Relaxed structures from a DFT study of an adlayer of OH on Mo/Si-terminated tetragonal MoSi2(110)

They can include metastable forms and reference structures, such as a clean host or a free molecule. Learned potentials proposed many of the starting structures, and made any amorphous part.

A slab (H15Mo28O15Si56), relaxed in rev-vdW-DF2 with the first 42 atoms held:
114
Lattice="12.0174 0 0 -6.0044 10.4182 0 0 0 22.5" pbc="T T F"
Si 10.746 0.245 6
Mo 8.155 0.744 6
Si 5.564 1.243 6
Si 3.021 1.733 6
Mo 0.43 2.232 6
Si 9.857 2.732 6
Si 7.314 3.222 6
Mo 4.723 3.721 6
Si 2.132 4.22 6
Si -0.411 4.71 6
Mo -3.002 5.209 6
Si 6.424 5.708 6
Si 3.881 6.198 6
Mo 1.29 6.697 6
Si -1.301 7.197 6
Si -3.844 7.686 6
Mo 5.583 8.186 6
Si 2.992 8.685 6
Si 0.449 9.175 6
Mo -2.142 9.674 6
Si -4.733 10.173 6
Mo 0 0 8.274
Si 9.426 0.499 8.274
Si 6.884 0.989 8.274
Mo 4.293 1.488 8.274
Si 1.702 1.988 8.274
Si -0.841 2.477 8.274
Mo 8.585 2.977 8.274
Si 5.994 3.476 8.274
Si 3.451 3.966 8.274
Mo 0.86 4.465 8.274
Si -1.731 4.964 8.274
Si 7.744 5.454 8.274
Mo 5.153 5.953 8.274
Si 2.562 6.452 8.274
Si 0.019 6.942 8.274
Mo -2.572 7.441 8.274
Si 6.854 7.941 8.274
Si 4.312 8.431 8.274
Mo 1.721 8.93 8.274
Si -0.871 9.429 8.274
Si -3.413 9.919 8.274
Mo 8.149 0.75 10.47
Si 3.05 1.735 10.517
Mo 0.414 2.229 10.497
Si 7.323 3.207 10.513
Mo 4.706 3.701 10.495
Si 2.155 4.257 10.537
Mo 9.013 5.201 10.487
Si 6.432 5.71 10.517
Mo 1.302 6.705 10.468
Si 2.98 8.68 10.536
Si 10.746 0.25 10.569
Si 5.558 1.228 10.612
Si 9.852 2.75 10.558
Si -0.404 4.75 10.595
Si 3.864 6.196 10.599
Si -1.263 7.156 10.644
Si -3.823 7.659 10.559
Mo 5.595 8.198 10.58
Si 0.432 9.147 10.56
Mo -2.156 9.672 10.606
Si -4.74 10.172 10.564
Si 1.742 2.002 12.551
Si 6.006 3.499 12.604
Mo 8.56 2.964 12.717
Mo 0.966 4.45 12.699
Mo 5.249 5.944 12.685
Mo 1.742 8.985 12.687
Mo -0.012 0.078 12.79
Si 9.314 0.515 12.753
Si -0.827 2.682 12.786
Si 7.776 5.389 12.781
Mo -2.585 7.379 12.812
Si 6.968 7.98 12.845
Si 4.184 8.357 12.756
Si 6.791 1.034 12.908
Mo 4.29 1.524 12.908
Si 3.496 4.179 12.906
Si -0.727 9.368 12.935
Si -3.525 9.928 12.87
Si 0.127 6.893 13.21
Si -1.511 4.983 13.267
Si 2.643 6.491 13.319
O 4.775 9.25 14.107
O -0.465 1.747 14.168
O 3.077 0.242 14.339
O 9.095 1.377 14.296
O 3.772 3.183 14.342
O 6.266 7.249 14.286
O 8.012 4.517 14.373
O 6.008 1.379 14.457
H 10.065 1.562 14.59
H 5.668 7.944 14.69
O -0.817 9.44 14.723
H 7.135 4.326 14.772
O -2.761 7.364 14.764
H -2.264 10.059 14.822
H 5.777 0.515 14.915
H 0.515 2.964 14.905
H 2.949 3.083 14.876
H 3.229 9.395 14.912
O 0.981 3.854 14.971
O -1.493 4.775 14.978
O 2.749 6.422 15.045
O 0.061 7.042 14.961
O 2.247 9.206 15.022
H -0.498 8.554 15.087
H -2.069 6.848 15.233
H -2.409 4.602 15.286
H 0.94 6.799 15.338
H 0.265 4.413 15.37
H 1.886 10.05 15.357
H 2.947 7.278 15.468

A slab (H16Mo28O16Si56), relaxed in rev-vdW-DF2 with the first 42 atoms held:
116
Lattice="12.0174 0 0 -6.0044 10.4182 0 0 0 22.5" pbc="T T F"
Si 10.746 0.245 6
Mo 8.155 0.744 6
Si 5.564 1.243 6
Si 3.021 1.733 6
Mo 0.43 2.232 6
Si 9.857 2.732 6
Si 7.314 3.222 6
Mo 4.723 3.721 6
Si 2.132 4.22 6
Si -0.411 4.71 6
Mo -3.002 5.209 6
Si 6.424 5.708 6
Si 3.881 6.198 6
Mo 1.29 6.697 6
Si -1.301 7.197 6
Si -3.844 7.686 6
Mo 5.583 8.186 6
Si 2.992 8.685 6
Si 0.449 9.175 6
Mo -2.142 9.674 6
Si -4.733 10.173 6
Mo 0 0 8.274
Si 9.426 0.499 8.274
Si 6.884 0.989 8.274
Mo 4.293 1.488 8.274
Si 1.702 1.988 8.274
Si -0.841 2.477 8.274
Mo 8.585 2.977 8.274
Si 5.994 3.476 8.274
Si 3.451 3.966 8.274
Mo 0.86 4.465 8.274
Si -1.731 4.964 8.274
Si 7.744 5.454 8.274
Mo 5.153 5.953 8.274
Si 2.562 6.452 8.274
Si 0.019 6.942 8.274
Mo -2.572 7.441 8.274
Si 6.854 7.941 8.274
Si 4.312 8.431 8.274
Mo 1.721 8.93 8.274
Si -0.871 9.429 8.274
Si -3.413 9.919 8.274
Mo 8.145 0.756 10.503
Mo 0.43 2.244 10.527
Si 7.323 3.208 10.51
Mo 4.702 3.723 10.464
Si 6.414 5.713 10.495
Mo 1.293 6.686 10.501
Mo 5.566 8.185 10.509
Si 2.998 8.7 10.54
Mo -2.145 9.666 10.47
Si -4.755 10.168 10.526
Si 10.74 0.254 10.613
Si 5.532 1.22 10.576
Si 3.014 1.732 10.559
Si 9.867 2.701 10.61
Si 2.133 4.234 10.601
Si -0.387 4.723 10.577
Mo -2.989 5.224 10.551
Si 3.857 6.211 10.593
Si -1.305 7.207 10.581
Si -3.847 7.693 10.61
Si 0.435 9.19 10.567
Si 5.971 3.463 12.573
Si 0.088 7.174 12.646
Si -3.376 9.889 12.587
Si 6.842 0.97 12.738
Mo 8.473 2.989 12.731
Si -1.691 4.713 12.742
Si 7.661 5.5 12.719
Mo 5.217 5.931 12.682
Mo 1.755 8.994 12.703
Mo -5.956 10.366 12.731
Mo 4.266 1.544 12.772
Si 1.686 1.928 12.819
Mo 0.928 4.45 12.831
Si 3.472 4.03 12.884
Mo -2.573 7.394 12.879
Si 6.924 7.946 12.946
Si 4.288 8.367 12.872
Si 9.53 0.556 13.015
Si 2.732 6.446 13.243
Si -0.988 2.498 13.263
O -1.981 5.697 14.122
O 0.315 6.197 14.062
Si -0.185 9.405 14.159
O 1.209 1.085 14.328
O 7.362 1.758 14.282
O 7.897 4.62 14.275
H -0.662 5.976 14.407
O 5.04 8.967 14.362
O 3.736 3.314 14.487
O -4.152 7.826 14.489
H 8.78 4.972 14.636
O -1.508 8.395 14.567
O 5.023 0.402 14.762
O 9.467 0.482 14.849
H 8.052 1.209 14.786
H 4.425 9.615 14.841
H 0.552 1.556 14.912
H 2.8 3.338 14.905
O -0.876 2.534 14.996
O 1.247 3.927 14.953
H 6.28 5.085 15.04
O 5.373 5.484 15.009
O 2.7 6.592 14.981
H 7.605 7.066 15.048
H 5.659 1.09 15.066
H 4.77 4.695 15.092
H 10.036 1.202 15.233
H -0.147 3.213 15.241
H -2.188 8.786 15.156
O 1.12 9.068 15.182
H 3.597 6.744 15.339
H 1.397 4.806 15.357
H 1.384 8.134 15.367

A slab (H16Mo28O16Si56), relaxed in rev-vdW-DF2 with the first 42 atoms held:
116
Lattice="12.0174 0 0 -6.0044 10.4182 0 0 0 22.5" pbc="T T F"
Si 10.746 0.245 6
Mo 8.155 0.744 6
Si 5.564 1.243 6
Si 3.021 1.733 6
Mo 0.43 2.232 6
Si 9.857 2.732 6
Si 7.314 3.222 6
Mo 4.723 3.721 6
Si 2.132 4.22 6
Si -0.411 4.71 6
Mo -3.002 5.209 6
Si 6.424 5.708 6
Si 3.881 6.198 6
Mo 1.29 6.697 6
Si -1.301 7.197 6
Si -3.844 7.686 6
Mo 5.583 8.186 6
Si 2.992 8.685 6
Si 0.449 9.175 6
Mo -2.142 9.674 6
Si -4.733 10.173 6
Mo 0 0 8.274
Si 9.426 0.499 8.274
Si 6.884 0.989 8.274
Mo 4.293 1.488 8.274
Si 1.702 1.988 8.274
Si -0.841 2.477 8.274
Mo 8.585 2.977 8.274
Si 5.994 3.476 8.274
Si 3.451 3.966 8.274
Mo 0.86 4.465 8.274
Si -1.731 4.964 8.274
Si 7.744 5.454 8.274
Mo 5.153 5.953 8.274
Si 2.562 6.452 8.274
Si 0.019 6.942 8.274
Mo -2.572 7.441 8.274
Si 6.854 7.941 8.274
Si 4.312 8.431 8.274
Mo 1.721 8.93 8.274
Si -0.871 9.429 8.274
Si -3.413 9.919 8.274
Mo 8.152 0.749 10.462
Si 3.044 1.716 10.482
Mo 0.409 2.228 10.492
Si 7.331 3.213 10.53
Mo 4.736 3.743 10.542
Si 2.132 4.25 10.494
Mo -2.999 5.203 10.473
Mo 1.31 6.71 10.474
Si -3.826 7.667 10.533
Si 2.98 8.691 10.53
Si 0.442 9.178 10.545
Mo -2.139 9.665 10.537
Si 10.742 0.261 10.57
Si 5.58 1.223 10.596
Si 9.849 2.741 10.557
Si -0.418 4.761 10.594
Si 6.431 5.704 10.578
Si -1.264 7.177 10.602
Mo 5.58 8.173 10.596
Si 3.871 6.2 10.661
Si -4.74 10.157 10.659
Si 1.718 1.909 12.537
Si 9.316 0.507 12.723
Mo 4.196 1.494 12.682
Mo 8.582 2.971 12.73
Si 6.059 3.276 12.72
Si 3.36 3.955 12.728
Mo 0.944 4.481 12.678
Mo -2.582 7.402 12.708
Mo 1.728 8.98 12.722
Si -0.837 2.734 12.769
Si 7.904 5.414 12.78
Si 6.97 7.95 12.797
Si 4.21 8.39 12.797
Si -0.822 9.358 12.775
Mo 11.963 0.049 12.883
Mo 5.149 5.911 12.917
Si 2.505 6.479 13.014
Si -3.366 9.903 13.148
Si 6.738 1.022 13.271
Si -1.521 5.049 13.255
Si 0.093 6.962 13.296
O -0.441 1.795 14.139
O -1.8 10.154 14.072
O 5.72 4.224 14.232
O 9.148 1.389 14.254
O 6.352 7.232 14.334
O 4.734 9.147 14.301
O 3.641 3.091 14.384
O 8.121 4.564 14.393
O 3.507 6.321 14.496
O -4.433 10.236 14.53
H 10.106 1.581 14.562
H 4.926 3.792 14.694
H 7.223 4.306 14.738
H 7.088 6.755 14.776
H 3.864 9.329 14.783
H 0.519 3.032 14.906
H 2.787 3.052 14.868
O 2.024 9.039 14.853
O 6.572 1.083 14.981
O 0.991 3.918 14.966
O -1.429 4.855 14.964
O 0.11 7.137 15.014
O -2.482 7.614 15.042
H 3.245 5.572 15.068
H -4.71 9.474 15.08
H 5.692 0.737 15.231
H 0.792 7.856 15.215
H -2.352 8.578 15.184
H 1.685 9.899 15.187
H 0.27 4.498 15.339
H -2.334 4.725 15.319
H -1.561 7.259 15.272

A slab (H16Mo28O16Si56), relaxed in rev-vdW-DF2 with the first 42 atoms held:
116
Lattice="12.0174 0 0 -6.0044 10.4182 0 0 0 22.5" pbc="T T F"
Si 10.746 0.245 6
Mo 8.155 0.744 6
Si 5.564 1.243 6
Si 3.021 1.733 6
Mo 0.43 2.232 6
Si 9.857 2.732 6
Si 7.314 3.222 6
Mo 4.723 3.721 6
Si 2.132 4.22 6
Si -0.411 4.71 6
Mo -3.002 5.209 6
Si 6.424 5.708 6
Si 3.881 6.198 6
Mo 1.29 6.697 6
Si -1.301 7.197 6
Si -3.844 7.686 6
Mo 5.583 8.186 6
Si 2.992 8.685 6
Si 0.449 9.175 6
Mo -2.142 9.674 6
Si -4.733 10.173 6
Mo 0 0 8.274
Si 9.426 0.499 8.274
Si 6.884 0.989 8.274
Mo 4.293 1.488 8.274
Si 1.702 1.988 8.274
Si -0.841 2.477 8.274
Mo 8.585 2.977 8.274
Si 5.994 3.476 8.274
Si 3.451 3.966 8.274
Mo 0.86 4.465 8.274
Si -1.731 4.964 8.274
Si 7.744 5.454 8.274
Mo 5.153 5.953 8.274
Si 2.562 6.452 8.274
Si 0.019 6.942 8.274
Mo -2.572 7.441 8.274
Si 6.854 7.941 8.274
Si 4.312 8.431 8.274
Mo 1.721 8.93 8.274
Si -0.871 9.429 8.274
Si -3.413 9.919 8.274
Mo 8.152 0.768 10.522
Mo 0.436 2.227 10.501
Si 7.343 3.225 10.523
Mo 4.711 3.714 10.464
Si 2.154 4.233 10.549
Si -0.377 4.732 10.512
Si 6.414 5.718 10.501
Mo 1.297 6.694 10.456
Mo 5.563 8.181 10.52
Mo -2.151 9.676 10.478
Si -4.762 10.161 10.511
Si 10.736 0.24 10.583
Si 5.54 1.212 10.579
Si 3.012 1.737 10.553
Si 9.867 2.73 10.626
Mo -2.989 5.217 10.561
Si 3.837 6.208 10.59
Si -3.833 7.685 10.598
Si 2.979 8.674 10.566
Si 0.431 9.156 10.598
Si -1.246 7.242 10.708
Si 5.996 3.468 12.562
Si -3.426 9.94 12.562
Mo 0.886 4.416 12.683
Si -1.556 5.026 12.742
Si 7.661 5.517 12.743
Mo 5.193 5.898 12.669
Mo 1.708 8.969 12.736
Mo -5.974 10.389 12.71
Si 6.889 1.037 12.751
Mo 4.281 1.563 12.764
Si 1.71 1.945 12.848
Si -0.927 2.504 12.885
Mo 8.59 3.025 12.891
Si 3.417 4.01 12.9
Mo -2.622 7.419 12.882
Si 6.903 7.939 12.922
Si 4.238 8.331 12.875
Si 9.495 0.482 12.956
Si 0.298 6.876 13.11
Si 2.705 6.401 13.357
Si -0.276 9.544 14.102
O 7.904 4.64 14.214
O 7.367 1.776 14.329
O -2.048 5.784 14.258
O 5.043 8.977 14.317
O 1.089 1.22 14.383
O -1.618 2.827 14.4
O 3.809 3.295 14.507
H -2.936 5.245 14.543
O -4.25 7.904 14.496
O -1.651 8.593 14.497
O 4.961 0.55 14.739
O 9.494 0.502 14.762
H 8.045 1.192 14.812
H 4.454 9.654 14.799
H 9.955 1.393 14.945
H 0.504 1.785 14.928
H 6.394 5.053 14.94
O 0.207 6.764 14.906
H 2.999 3.109 15.028
H -0.253 3.861 15.03
O 0.688 4.192 14.963
O 5.495 5.498 14.984
H -2.334 9.035 15.044
H 5.622 1.207 15.059
H 4.863 4.752 15.139
O 2.833 6.409 15.061
H -0.736 6.604 15.133
H 7.51 7.158 15.075
H 0.659 5.167 15.217
O 1.013 9.243 15.163
H 3.719 6.67 15.375
H 0.973 8.282 15.43

A slab (H16Mo28O16Si56), relaxed in rev-vdW-DF2 with the first 42 atoms held:
116
Lattice="12.0174 0 0 -6.0044 10.4182 0 0 0 22.5" pbc="T T F"
Si 10.746 0.245 6
Mo 8.155 0.744 6
Si 5.564 1.243 6
Si 3.021 1.733 6
Mo 0.43 2.232 6
Si 9.857 2.732 6
Si 7.314 3.222 6
Mo 4.723 3.721 6
Si 2.132 4.22 6
Si -0.411 4.71 6
Mo -3.002 5.209 6
Si 6.424 5.708 6
Si 3.881 6.198 6
Mo 1.29 6.697 6
Si -1.301 7.197 6
Si -3.844 7.686 6
Mo 5.583 8.186 6
Si 2.992 8.685 6
Si 0.449 9.175 6
Mo -2.142 9.674 6
Si -4.733 10.173 6
Mo 0 0 8.274
Si 9.426 0.499 8.274
Si 6.884 0.989 8.274
Mo 4.293 1.488 8.274
Si 1.702 1.988 8.274
Si -0.841 2.477 8.274
Mo 8.585 2.977 8.274
Si 5.994 3.476 8.274
Si 3.451 3.966 8.274
Mo 0.86 4.465 8.274
Si -1.731 4.964 8.274
Si 7.744 5.454 8.274
Mo 5.153 5.953 8.274
Si 2.562 6.452 8.274
Si 0.019 6.942 8.274
Mo -2.572 7.441 8.274
Si 6.854 7.941 8.274
Si 4.312 8.431 8.274
Mo 1.721 8.93 8.274
Si -0.871 9.429 8.274
Si -3.413 9.919 8.274
Mo -2.139 9.682 10.444
Mo 8.155 0.747 10.514
Si 7.338 3.223 10.515
Mo 4.69 3.707 10.514
Mo 9.006 5.216 10.457
Mo 1.265 6.699 10.512
Si -3.822 7.692 10.508
Si 10.755 0.223 10.633
Si 5.593 1.215 10.551
Si 3.015 1.742 10.585
Mo 0.428 2.215 10.552
Si 9.849 2.739 10.565
Si 2.101 4.226 10.581
Si -0.427 4.699 10.569
Si 6.423 5.695 10.568
Si 3.854 6.197 10.563
Si -1.28 7.2 10.557
Mo 5.587 8.201 10.569
Si 2.976 8.685 10.551
Si 0.424 9.188 10.598
Si -4.72 10.186 10.572
Si 6.084 3.559 12.58
Si -3.26 9.989 12.635
Si -0.938 2.21 12.723
Mo 8.568 2.995 12.73
Mo 0.769 4.45 12.743
Mo 5.071 5.946 12.701
Mo -2.575 7.499 12.705
Si 6.947 7.722 12.667
Mo 1.739 8.934 12.732
Mo 4.403 1.517 12.773
Si -1.936 5.041 12.784
Si 4.213 8.468 12.818
Si 6.92 0.922 12.918
Si 3.352 3.952 12.87
Si -0.035 7.079 12.891
Mo -5.87 10.357 12.894
Si 2.493 6.417 12.965
Si 9.507 0.368 13.238
Si 1.856 2.04 13.196
Si 7.517 5.464 13.291
Si -0.861 9.427 13.331
O -0.268 3.086 14.077
O 4.644 7.542 14.238
O 6.82 8.525 14.211
O 7.451 1.841 14.343
O -2.386 4.162 14.336
O 4.231 4.522 14.288
O 0.062 5.992 14.275
H -1.01 3.546 14.592
O 2.444 6.32 14.738
H 5.484 7.903 14.664
H -4.274 8.42 14.658
O 4.415 1.559 14.769
H 3.657 5.146 14.834
H 0.94 6.106 14.795
O -2.891 7.628 14.819
O -0.039 0.447 14.872
O 9.513 0.457 14.946
H 8.136 1.395 14.926
O 1.933 2.161 14.891
H 8.936 4.643 14.912
O 1.781 8.767 14.895
O 7.647 5.526 14.995
O -0.742 9.391 15.034
H 2.378 7.295 15.054
H 10.523 0.531 15.199
H 4.851 0.79 15.208
H 0.614 1.113 15.207
H 2.876 1.94 15.157
H 8.18 6.354 15.233
H 0.222 9.146 15.25
H 2.413 9.438 15.244
H -2.172 8.121 15.274

A slab (H17Mo28O17Si56), relaxed in rev-vdW-DF2 with the first 42 atoms held:
118
Lattice="12.0174 0 0 -6.0044 10.4182 0 0 0 22.5" pbc="T T F"
Si 10.746 0.245 6
Mo 8.155 0.744 6
Si 5.564 1.243 6
Si 3.021 1.733 6
Mo 0.43 2.232 6
Si 9.857 2.732 6
Si 7.314 3.222 6
Mo 4.723 3.721 6
Si 2.132 4.22 6
Si -0.411 4.71 6
Mo -3.002 5.209 6
Si 6.424 5.708 6
Si 3.881 6.198 6
Mo 1.29 6.697 6
Si -1.301 7.197 6
Si -3.844 7.686 6
Mo 5.583 8.186 6
Si 2.992 8.685 6
Si 0.449 9.175 6
Mo -2.142 9.674 6
Si -4.733 10.173 6
Mo 0 0 8.274
Si 9.426 0.499 8.274
Si 6.884 0.989 8.274
Mo 4.293 1.488 8.274
Si 1.702 1.988 8.274
Si -0.841 2.477 8.274
Mo 8.585 2.977 8.274
Si 5.994 3.476 8.274
Si 3.451 3.966 8.274
Mo 0.86 4.465 8.274
Si -1.731 4.964 8.274
Si 7.744 5.454 8.274
Mo 5.153 5.953 8.274
Si 2.562 6.452 8.274
Si 0.019 6.942 8.274
Mo -2.572 7.441 8.274
Si 6.854 7.941 8.274
Si 4.312 8.431 8.274
Mo 1.721 8.93 8.274
Si -0.871 9.429 8.274
Si -3.413 9.919 8.274
Mo -2.137 9.676 10.421
Mo 8.157 0.754 10.525
Si 5.593 1.231 10.545
Mo 0.423 2.224 10.546
Si 9.86 2.744 10.539
Si 7.318 3.229 10.535
Mo 4.718 3.714 10.519
Mo -3.007 5.22 10.466
Mo 1.274 6.693 10.521
Si -1.265 7.191 10.537
Si -3.821 7.694 10.496
Si 2.98 8.696 10.543
Si 10.742 0.231 10.633
Si 3.01 1.74 10.551
Si 2.098 4.218 10.628
Si -0.413 4.708 10.591
Si 6.425 5.693 10.576
Si 3.856 6.198 10.557
Mo 5.581 8.202 10.56
Si 0.415 9.187 10.59
Si -4.726 10.178 10.586
Mo -2.539 7.487 12.643
Si -3.191 9.936 12.648
Mo 4.345 1.508 12.682
Mo 8.601 3.034 12.686
Mo 5.09 5.949 12.693
Si 6.996 7.775 12.655
Mo 1.733 8.949 12.71
Si -0.904 2.277 12.761
Si 6.07 3.542 12.761
Si 3.329 3.966 12.842
Si -1.835 5.02 12.788
Si 4.19 8.412 12.818
Si 6.856 0.941 12.884
Mo 0.815 4.412 12.879
Si -0.043 7.091 12.895
Mo 6.066 10.324 12.866
Si 2.551 6.468 12.983
Si 9.505 0.466 13.148
Si 1.828 1.832 13.1
Si 7.634 5.539 13.153
Si -0.842 9.495 13.306
O 6.836 8.717 14.032
O 7.413 1.924 14.143
O -0.252 3.032 14.208
O 5.404 4.174 14.221
O -2.366 4.179 14.344
O 0.082 5.996 14.283
O 4.718 7.553 14.257
O 2.543 4.075 14.394
H 5.568 7.999 14.584
H 4.957 3.356 14.718
H -1.008 3.519 14.669
O 1.903 1.636 14.792
O 4.462 1.936 14.79
H 0.974 6.191 14.782
O 2.421 6.493 14.751
O 9.413 0.603 14.882
H 8.935 4.674 14.876
H 2.702 4.932 14.889
O 7.667 5.568 14.891
H -3.607 8.38 14.947
O 1.758 8.871 14.889
O -0.133 0.296 15.047
H 8.641 1.232 15.012
H 2.319 7.491 15.032
O -2.814 7.779 14.959
O -0.769 9.404 15.02
H 2.846 1.782 15.098
H 5.046 1.302 15.249
H 8.136 6.365 15.23
H 0.2 9.177 15.247
H 2.379 9.57 15.202
H 11.002 0.679 15.296
H 0.641 0.91 15.263
H -2.022 8.334 15.258

A slab (H17Mo28O17Si56), relaxed in rev-vdW-DF2 with the first 42 atoms held:
118
Lattice="12.0174 0 0 -6.0044 10.4182 0 0 0 22.5" pbc="T T F"
Si 10.746 0.245 6
Mo 8.155 0.744 6
Si 5.564 1.243 6
Si 3.021 1.733 6
Mo 0.43 2.232 6
Si 9.857 2.732 6
Si 7.314 3.222 6
Mo 4.723 3.721 6
Si 2.132 4.22 6
Si -0.411 4.71 6
Mo -3.002 5.209 6
Si 6.424 5.708 6
Si 3.881 6.198 6
Mo 1.29 6.697 6
Si -1.301 7.197 6
Si -3.844 7.686 6
Mo 5.583 8.186 6
Si 2.992 8.685 6
Si 0.449 9.175 6
Mo -2.142 9.674 6
Si -4.733 10.173 6
Mo 0 0 8.274
Si 9.426 0.499 8.274
Si 6.884 0.989 8.274
Mo 4.293 1.488 8.274
Si 1.702 1.988 8.274
Si -0.841 2.477 8.274
Mo 8.585 2.977 8.274
Si 5.994 3.476 8.274
Si 3.451 3.966 8.274
Mo 0.86 4.465 8.274
Si -1.731 4.964 8.274
Si 7.744 5.454 8.274
Mo 5.153 5.953 8.274
Si 2.562 6.452 8.274
Si 0.019 6.942 8.274
Mo -2.572 7.441 8.274
Si 6.854 7.941 8.274
Si 4.312 8.431 8.274
Mo 1.721 8.93 8.274
Si -0.871 9.429 8.274
Si -3.413 9.919 8.274
Mo 8.154 0.735 10.451
Mo 0.413 2.247 10.524
Si 9.851 2.705 10.549
Si 7.305 3.197 10.501
Mo 4.73 3.729 10.509
Si -0.393 4.7 10.54
Mo -3 5.221 10.491
Mo 1.285 6.685 10.481
Mo 5.574 8.169 10.512
Si 3.016 8.675 10.533
Si 0.464 9.182 10.528
Si -4.731 10.177 10.492
Si 10.711 0.239 10.562
Si 5.588 1.244 10.578
Si 3.014 1.77 10.561
Si 6.421 5.711 10.573
Si 3.86 6.188 10.588
Si -1.304 7.192 10.556
Si -3.834 7.675 10.635
Mo -2.131 9.654 10.568
Si 2.128 4.223 10.691
Mo -5.943 10.383 12.641
Mo 4.272 1.524 12.681
Mo 8.562 2.982 12.673
Si 6.027 3.381 12.726
Si -1.774 4.887 12.683
Mo 5.215 5.967 12.749
Si 0.078 6.99 12.715
Mo 1.742 8.909 12.673
Si -3.457 10.018 12.724
Si -0.949 2.306 12.847
Si 4.291 8.578 12.827
Si -0.689 9.589 12.788
Mo 0.808 4.499 12.933
Si 7.636 5.415 12.87
Mo -2.562 7.367 12.912
Si 6.945 7.94 12.928
Si 1.7 2.001 12.957
Si 2.641 6.517 13.042
Si 3.368 4.069 13.107
Si 6.988 0.95 13.175
Si 9.438 0.481 13.269
O 3.305 0.118 14.221
O 4.884 7.675 14.221
O -1.229 8.656 14.209
O 5.208 2.967 14.275
O -0.493 3.14 14.328
O -2.121 5.663 14.316
O 0.289 6.171 14.282
O 6.781 5.479 14.444
O -4.122 7.838 14.433
O 2.38 4.179 14.471
H 2.701 0.809 14.7
O 1.704 1.861 14.743
H -1.393 3.366 14.748
H -0.609 5.952 14.674
H -0.372 8.457 14.7
H 5.712 2.277 14.826
O 8.884 3.361 14.81
H -2.734 5.05 14.83
O 2.774 6.619 14.815
H 4.11 7.251 14.77
O 1.423 8.919 14.842
O 6.747 1.051 14.897
H 6.768 4.616 14.908
H -4.052 8.685 14.923
O -5.881 10.305 14.907
O 9.578 0.339 14.989
H 1.966 2.796 15.032
H 0.569 0.756 15.134
H 2.639 5.671 15.112
H 1.763 8.056 15.176
H 5.175 10.381 15.191
H 6.798 0.141 15.29
H 8.609 2.587 15.337
H 2.885 10.099 15.274

A slab (H17Mo28O17Si56), relaxed in rev-vdW-DF2 with the first 42 atoms held:
118
Lattice="12.0174 0 0 -6.0044 10.4182 0 0 0 22.5" pbc="T T F"
Si 10.746 0.245 6
Mo 8.155 0.744 6
Si 5.564 1.243 6
Si 3.021 1.733 6
Mo 0.43 2.232 6
Si 9.857 2.732 6
Si 7.314 3.222 6
Mo 4.723 3.721 6
Si 2.132 4.22 6
Si -0.411 4.71 6
Mo -3.002 5.209 6
Si 6.424 5.708 6
Si 3.881 6.198 6
Mo 1.29 6.697 6
Si -1.301 7.197 6
Si -3.844 7.686 6
Mo 5.583 8.186 6
Si 2.992 8.685 6
Si 0.449 9.175 6
Mo -2.142 9.674 6
Si -4.733 10.173 6
Mo 0 0 8.274
Si 9.426 0.499 8.274
Si 6.884 0.989 8.274
Mo 4.293 1.488 8.274
Si 1.702 1.988 8.274
Si -0.841 2.477 8.274
Mo 8.585 2.977 8.274
Si 5.994 3.476 8.274
Si 3.451 3.966 8.274
Mo 0.86 4.465 8.274
Si -1.731 4.964 8.274
Si 7.744 5.454 8.274
Mo 5.153 5.953 8.274
Si 2.562 6.452 8.274
Si 0.019 6.942 8.274
Mo -2.572 7.441 8.274
Si 6.854 7.941 8.274
Si 4.312 8.431 8.274
Mo 1.721 8.93 8.274
Si -0.871 9.429 8.274
Si -3.413 9.919 8.274
Mo 8.155 0.75 10.493
Si 5.588 1.227 10.532
Mo 0.416 2.234 10.499
Si 7.329 3.226 10.532
Mo 4.74 3.728 10.502
Mo -3.01 5.228 10.517
Si 6.427 5.703 10.548
Si 3.854 6.184 10.548
Si -3.807 7.685 10.507
Mo 5.568 8.198 10.459
Si 2.988 8.686 10.546
Mo -2.144 9.655 10.49
Si -4.696 10.194 10.496
Si 10.714 0.253 10.553
Si 3.02 1.76 10.57
Si 9.863 2.735 10.581
Si -0.399 4.704 10.588
Mo 1.27 6.694 10.559
Si -1.303 7.205 10.635
Si 0.436 9.195 10.598
Si 2.143 4.196 10.716
Si 6.898 7.879 12.507
Mo -5.928 10.31 12.626
Mo 4.376 1.482 12.667
Mo 8.582 2.997 12.723
Si 6.024 3.517 12.725
Mo 5.118 6.004 12.662
Mo 1.785 8.959 12.712
Si -3.35 10.096 12.734
Si -0.829 2.243 12.81
Si -1.763 5.021 12.8
Si 4.319 8.474 12.832
Si 6.956 0.984 12.875
Mo 0.83 4.365 12.882
Si -0.009 7.13 12.885
Mo -2.598 7.468 12.935
Si 2.593 6.46 12.992
Si 9.595 0.416 13.133
Si 3.531 3.879 13.149
Si 7.566 5.474 13.069
Si 1.792 1.85 13.234
Si -0.673 9.573 13.296
O 5.06 4.25 14.028
O 0.097 5.954 14.097
O -3.238 9.231 14.236
O -0.26 3.016 14.279
O -2.38 4.198 14.275
O 4.799 7.674 14.326
O 7.495 1.822 14.384
O 2.486 4.063 14.505
H -4.168 9.202 14.621
H -1.009 3.514 14.718
H 8.912 4.686 14.801
O 7.553 5.469 14.8
O 2.437 6.508 14.803
H 5.489 8.217 14.792
O 6.178 9.95 14.79
O 9.677 0.411 14.89
H 8.183 1.382 14.947
O 1.813 1.558 14.914
H 1.451 6.319 14.907
O -2.392 6.962 14.897
O 4.537 1.628 14.985
H 2.654 4.942 14.969
O 1.935 8.947 14.995
O -0.649 9.59 15.026
H 10.631 0.15 15.123
H 8.105 6.235 15.131
H 2.294 8.001 15.145
H 0.707 0.274 15.166
H 5.175 2.327 15.234
H 2.668 9.614 15.195
H 4.918 0.727 15.254
H 2.67 1.78 15.33
H 0.255 9.322 15.335
H -2.242 7.804 15.37
